Relaxed crystal structures

Li8In3 (R-3m), relaxed in r2SCAN+rVV10:
{"group": "R-3m", "cell": {"a": 4.686, "c": 31.537}, "sites": [["Li", "6c", 0, 0, 0.0898], ["Li", "6c", 0, 0, 0.1783], ["Li", "6c", 0, 0, 0.2709], ["Li", "6c", 0, 0, 0.3633], ["In", "3a", 0, 0, 0], ["In", "6c", 0, 0, 0.4537]]}

Ho3Mg8 (R-3m), relaxed in r2SCAN+rVV10:
{"group": "R-3m", "cell": {"a": 5.156, "c": 34.845}, "sites": [["Ho", "3a", 0, 0, 0], ["Ho", "6c", 0, 0, 0.4517], ["Mg", "6c", 0, 0, 0.0889], ["Mg", "6c", 0, 0, 0.1766], ["Mg", "6c", 0, 0, 0.2723], ["Mg", "6c", 0, 0, 0.3624]]}

Li3Cd8 (R-3m), relaxed in r2SCAN+rVV10:
{"group": "R-3m", "cell": {"a": 4.754, "c": 32.142}, "sites": [["Li", "3a", 0, 0, 0], ["Li", "6c", 0, 0, 0.4536], ["Cd", "6c", 0, 0, 0.092], ["Cd", "6c", 0, 0, 0.1819], ["Cd", "6c", 0, 0, 0.2725], ["Cd", "6c", 0, 0, 0.3634]]}

Pb3Sb8 (R-3m), relaxed in LDA:
{"group": "R-3m", "cell": {"a": 4.384, "c": 59.214}, "sites": [["Pb", "3a", 0, 0, 0], ["Pb", "6c", 0, 0, 0.2749], ["Sb", "6c", 0, 0, 0.0946], ["Sb", "6c", 0, 0, 0.1791], ["Sb", "6c", 0, 0, 0.3647], ["Sb", "6c", 0, 0, 0.4529]]}

Sc3Mg8 (R-3m), relaxed in r2SCAN+rVV10:
{"group": "R-3m", "cell": {"a": 5.034, "c": 33.835}, "sites": [["Sc", "3a", 0, 0, 0], ["Sc", "6c", 0, 0, 0.4532], ["Mg", "6c", 0, 0, 0.0897], ["Mg", "6c", 0, 0, 0.1782], ["Mg", "6c", 0, 0, 0.2721], ["Mg", "6c", 0, 0, 0.3629]]}

Dy3Cd8 (R-3m), relaxed in r2SCAN+rVV10:
{"group": "R-3m", "cell": {"a": 4.846, "c": 37.196}, "sites": [["Dy", "3a", 0, 0, 0], ["Dy", "6c", 0, 0, 0.4527], ["Cd", "6c", 0, 0, 0.0823], ["Cd", "6c", 0, 0, 0.161], ["Cd", "6c", 0, 0, 0.2795], ["Cd", "6c", 0, 0, 0.3667]]}

Li8Pb3 (R-3m), relaxed in r2SCAN+rVV10:
{"group": "R-3m", "cell": {"a": 4.72, "c": 31.883}, "sites": [["Li", "6c", 0, 0, 0.0884], ["Li", "6c", 0, 0, 0.1786], ["Li", "6c", 0, 0, 0.2729], ["Li", "6c", 0, 0, 0.3621], ["Pb", "3a", 0, 0, 0], ["Pb", "6c", 0, 0, 0.4527]]}

Sm3Hg8 (R-3m), relaxed in r2SCAN+rVV10:
{"group": "R-3m", "cell": {"a": 4.914, "c": 37.339}, "sites": [["Sm", "3a", 0, 0, 0], ["Sm", "6c", 0, 0, 0.4512], ["Hg", "6c", 0, 0, 0.0845], ["Hg", "6c", 0, 0, 0.1642], ["Hg", "6c", 0, 0, 0.2751], ["Hg", "6c", 0, 0, 0.3647]]}

Na8Au3 (R-3m), relaxed in r2SCAN+rVV10:
{"group": "R-3m", "cell": {"a": 5.055, "c": 34.074}, "sites": [["Na", "6c", 0, 0, 0.0914], ["Na", "6c", 0, 0, 0.1823], ["Na", "6c", 0, 0, 0.2747], ["Na", "6c", 0, 0, 0.3656], ["Au", "3a", 0, 0, 0], ["Au", "6c", 0, 0, 0.4581]]}

Na8Ag3 (R-3m), relaxed in r2SCAN+rVV10:
{"group": "R-3m", "cell": {"a": 5.238, "c": 35.222}, "sites": [["Na", "6c", 0, 0, 0.0918], ["Na", "6c", 0, 0, 0.1833], ["Na", "6c", 0, 0, 0.2759], ["Na", "6c", 0, 0, 0.3663], ["Ag", "3a", 0, 0, 0], ["Ag", "6c", 0, 0, 0.4601]]}
